Relaxed surfaces of BZnAg15Cd8Ge7Se32 (P1)

Miller indices refer to the conventional cell with roughly a = 11.7 Å, b = 11.7 Å, c = 11.8 Å, alpha = 89.8°, beta = 89.8°, gamma = 90.0°. A slab's termination, or an adsorbate's site, needn't be the most stable one. Unless it was free, the lattice is the bulk crystal's, which may come from another functional.

A (001) slab (15 Ag, 1 B, 8 Cd, 7 Ge, 32 Se and 1 Zn atoms), relaxed in PBEsol with the first 24 atoms held:
64
Lattice="11.7109 0 0 -0.0003 11.7598 0 0 0 25.9965" pbc="T T F"
Se 10.218 1.596 11.473
Se 1.508 4.28 11.485
Se 10.168 7.483 11.468
Se 7.501 10.142 11.54
Se 1.585 10.218 11.473
Se 4.251 7.529 11.563
Se 4.583 1.783 11.696
Se 7.177 4.086 11.74
Ag 3.042 0.068 12.836
Ag 8.613 5.94 12.809
Ag 8.754 0.134 12.98
B 5.822 2.943 12.966
Ag 3.001 5.729 12.972
Ag 11.658 2.977 13.113
Ag 0.023 8.84 13.054
Ag 5.841 8.874 13.061
Se 4.781 4.267 14.141
Se 7.017 1.652 14.159
Se 1.383 1.323 14.406
Se 10.334 4.706 14.394
Se 1.467 7.215 14.449
Se 7.26 7.307 14.45
Se 4.435 10.452 14.489
Se 10.34 10.498 14.471
Ag 0.035 8.846 8.296
Ag 5.883 2.968 8.353
Se 9.88 10.376 8.53
Se 7.652 1.328 8.591
Se 4.117 4.602 8.636
Se 1.893 7.312 8.557
Se 7.563 7.426 8.568
Se 4.206 10.25 8.566
Se 2.01 1.498 8.72
Ag 0.018 2.97 8.699
Se 9.738 4.439 8.753
Cd 0.018 5.957 9.94
Cd 0.044 11.731 9.913
Cd 5.868 6.133 10.017
Ge 8.763 8.802 10.004
Ge 3.01 8.895 10.021
Cd 5.915 11.563 9.984
Ge 8.679 2.814 10.149
Ge 3.063 3.095 10.156
Ge 5.744 0.222 15.704
Cd 3.014 2.978 15.708
Cd 9.004 8.629 15.788
Ge 0.035 0.039 15.91
Zn 6.188 5.776 15.931
Ge 0.078 5.885 15.881
Cd 8.885 3.172 16.018
Cd 2.944 8.666 16.101
Se 7.178 10.557 17.003
Se 10.813 1.737 17.341
Se 1.24 4.299 17.253
Se 4.731 1.644 17.357
Se 10.699 7.371 17.426
Se 1.082 10.231 17.418
Se 7.023 4.175 17.525
Se 4.902 7.362 17.53
Ag 2.875 0.095 17.616
Ag 8.766 0.506 17.584
Ag 3.002 5.907 17.602
Ag 8.817 5.821 17.661
Ag 4.824 9.896 17.807

A (001) slab (15 Ag, 1 B, 8 Cd, 7 Ge, 32 Se and 1 Zn atoms), relaxed in PBEsol with the first 24 atoms held:
64
Lattice="11.7109 0 0 -0.0003 11.7598 0 0 0 26.1069" pbc="T T F"
Se 10.218 1.596 11.46
Se 1.508 4.28 11.471
Se 4.251 7.529 11.549
Se 10.168 7.483 11.455
Se 7.501 10.142 11.527
Se 1.585 10.218 11.46
Se 4.583 1.783 11.683
Se 7.177 4.086 11.727
Ag 3.042 0.068 12.823
Ag 8.613 5.94 12.795
Ag 8.754 0.134 12.967
B 5.822 2.943 12.953
Ag 3.001 5.729 12.959
Ag 0.023 8.84 13.041
Ag 5.841 8.874 13.048
Ag 11.658 2.977 13.1
Se 7.017 1.652 14.146
Se 4.781 4.267 14.128
Se 1.383 1.323 14.393
Se 10.334 4.706 14.381
Se 1.467 7.215 14.436
Se 7.26 7.307 14.437
Se 4.435 10.452 14.476
Se 10.34 10.498 14.458
Ag 5.883 2.976 8.386
Se 1.718 7.492 8.506
Se 10.064 10.196 8.485
Se 7.667 1.334 8.586
Se 4.097 4.61 8.621
Se 7.61 7.446 8.552
Se 4.176 10.23 8.56
Ag 0.023 2.967 8.739
Se 2.002 1.478 8.751
Se 9.759 4.461 8.785
Cd 0.077 6.054 9.898
Cd 5.825 6.229 9.909
Ge 8.841 8.858 9.947
Cd 5.95 11.495 9.903
Cd 11.704 11.642 9.871
Ge 2.931 8.845 9.963
Ge 8.692 2.82 10.133
Ge 3.056 3.099 10.135
Zn 6.473 5.399 15.544
Ge 5.748 0.224 15.717
Cd 3.111 2.852 15.672
Cd 9.023 8.643 15.738
Ge 0.173 5.776 15.842
Ge 11.602 0.212 15.875
Cd 8.754 3.153 15.889
Cd 2.669 8.998 16.05
Se 7.147 10.435 16.944
Se 1.515 4.317 17.2
Se 10.598 1.865 17.32
Se 4.809 1.643 17.388
Se 10.681 7.255 17.397
Se 6.958 4.214 17.519
Se 0.945 10.531 17.48
Ag 8.689 0.413 17.63
Ag 3.015 0.031 17.721
Ag 8.831 5.721 17.788
Ag 4.939 9.568 17.769
Ag 2.988 6.166 17.871
Ag 1.072 8.071 18.547
Se 3.509 8.175 19.166
